Relaxed crystal structures

MgSc2S3 (P-3m1), relaxed in r2SCAN:
{"group": "P-3m1", "cell": {"a": 3.681, "c": 9.093}, "sites": [["Mg", "1a", 0, 0, 0], ["Sc", "2d", "1/3", "2/3", 0.3471], ["S", "1b", 0, 0, 0.5], ["S", "2d", "1/3", "2/3", 0.8354]]}

Sc3GeS2 (Immm), relaxed in r2SCAN:
{"group": "Immm", "cell": {"a": 3.762, "b": 5.32, "c": 11.323}, "sites": [["Sc", "2a", 0, 0, 0], ["Sc", "4i", 0, 0, 0.3337], ["Ge", "2d", 0.5, 0, 0.5], ["S", "4j", 0.5, 0, 0.1668]]}

Sc3GeS2 (C2/m), relaxed in r2SCAN:
{"group": "C2/m", "cell": {"a": 6.526, "b": 11.291, "c": 6.536, "beta": 109.38}, "sites": [["Ge", "4g", 0, 0.167, 0], ["S", "2b", 0, 0.5, 0], ["S", "2c", 0, 0, 0.5], ["S", "4h", 0, 0.6658, 0.5], ["Sc", "4i", 0.2476, 0, 0.2475], ["Sc", "8j", 0.2501, 0.3326, 0.2478]]}

LiSc3S4 (Cmmm), relaxed in r2SCAN:
{"group": "Cmmm", "cell": {"a": 7.388, "b": 10.392, "c": 3.671}, "sites": [["Li", "2a", 0, 0, 0], ["Sc", "2b", 0.5, 0, 0], ["Sc", "4f", 0.25, 0.25, 0.5], ["S", "4h", 0.2507, 0, 0.5], ["S", "4i", 0, 0.2484, 0]]}

Sc4GeS3 (Cmmm), relaxed in r2SCAN:
{"group": "Cmmm", "cell": {"a": 7.502, "b": 10.607, "c": 3.741}, "sites": [["Sc", "4g", 0.2492, 0, 0], ["Sc", "4j", 0, 0.2481, 0.5], ["Ge", "2d", 0, 0, 0.5], ["S", "2c", 0.5, 0, 0.5], ["S", "4e", 0.25, 0.25, 0]]}

Sc3AsS2 (C2/m), relaxed in r2SCAN:
{"group": "C2/m", "cell": {"a": 6.506, "b": 11.264, "c": 6.489, "beta": 109.5}, "sites": [["As", "4g", 0, 0.1666, 0], ["S", "2b", 0, 0.5, 0], ["S", "2c", 0, 0, 0.5], ["S", "4h", 0, 0.6667, 0.5], ["Sc", "4i", 0.2519, 0, 0.2522], ["Sc", "8j", 0.2501, 0.334, 0.2523]]}
